Relaxed structures: P4/mbm Hf3Si2(110) on Fm-3m TiN(100)

3 cells of Hf3Si2(110) on 12 of TiN(100), with [001] along [01-5]; the film is strained by +2.8% and −3.2% in the plane and +0.4% along its normal. The learned potential PET-MAD placed the film on the substrate, for up to three pairs of terminations. DFT then relaxed up to 6 Å on each side of the interface, with the rest of the substrate held and the rest of the film rigid, and the same atoms of each slab alone.

The strained slab of P4/mbm Hf3Si2(110) alone (54 Hf and 36 Si atoms), relaxed in r2SCAN+rVV10:
90
Lattice="5.9858 8.9787 0 -5.9858 8.9787 0 0 0 28" pbc="T T F"
Si -0.502 4.495 6.947
Si 1.494 7.488 6.947
Si 3.489 10.481 6.947
Hf -0.089 1.964 8.031
Hf 1.906 4.957 8.03
Si -3.536 6.75 8.044
Hf -0.914 7.027 8.031
Hf 3.902 7.95 8.03
Si -5.448 8.227 8.044
Si -1.541 9.742 8.044
Hf 1.081 10.02 8.031
Si -3.452 11.22 8.044
Si 0.454 12.735 8.044
Hf 3.076 13.013 8.031
Si -1.457 14.213 8.044
Si -0.501 4.495 9.302
Si 1.494 7.488 9.302
Si 3.489 10.481 9.302
Hf -3.495 8.985 9.747
Hf -1.499 11.978 9.748
Hf 0.496 14.97 9.747
Hf 1.501 3.003 10.547
Hf -2.504 5.988 10.548
Hf 3.496 5.996 10.547
Hf -0.509 8.981 10.548
Hf 5.491 8.989 10.547
Hf 1.487 11.974 10.548
Hf -1.5 2.999 11.279
Hf 0.495 5.992 11.279
Hf 2.491 8.985 11.279
Si -4.492 7.488 11.775
Si -2.496 10.481 11.775
Si -0.501 13.474 11.775
Si 0.472 3.753 13.005
Si -1.476 5.24 13.008
Si 2.467 6.746 13.005
Hf -2.105 7.95 13.007
Si 0.52 8.233 13.008
Si 4.462 9.739 13.005
Hf -4.883 10.018 13.005
Hf -0.11 10.943 13.007
Si 2.515 11.226 13.008
Hf -2.888 13.011 13.005
Hf 1.886 13.936 13.007
Hf -0.892 16.004 13.005
Si -4.492 7.488 14.234
Si -2.497 10.481 14.234
Si -0.502 13.474 14.234
Hf -1.498 2.997 14.727
Hf 0.497 5.99 14.727
Hf 2.493 8.983 14.727
Hf 1.495 3.002 15.487
Hf -2.496 5.99 15.488
Hf 3.49 5.995 15.487
Hf -0.501 8.983 15.488
Hf 5.485 8.988 15.487
Hf 1.494 11.976 15.488
Hf -3.494 8.986 16.25
Hf -1.499 11.979 16.25
Hf 0.496 14.972 16.25
Si -0.5 4.495 16.721
Si 1.496 7.488 16.721
Si 3.491 10.481 16.721
Hf -0.108 1.974 17.953
Hf 1.888 4.966 17.953
Si -3.51 6.729 17.962
Hf -0.893 7.019 17.951
Hf 3.883 7.959 17.953
Si -5.473 8.251 17.966
Si -1.514 9.722 17.962
Hf 1.102 10.012 17.951
Si -3.478 11.243 17.966
Si 0.481 12.714 17.962
Hf 3.097 13.005 17.951
Si -1.482 14.236 17.966
Si -0.501 4.496 19.145
Si 1.495 7.489 19.145
Si 3.49 10.482 19.145
Hf -3.494 8.984 19.612
Hf -1.499 11.977 19.612
Hf 0.497 14.97 19.612
Hf 1.484 3.023 20.436
Hf -2.489 5.967 20.434
Hf 3.48 6.016 20.436
Hf -0.493 8.96 20.434
Hf 5.475 9.009 20.436
Hf 1.502 11.953 20.434
Hf -1.503 3.005 21.058
Hf 0.492 5.998 21.058
Hf 2.487 8.99 21.058
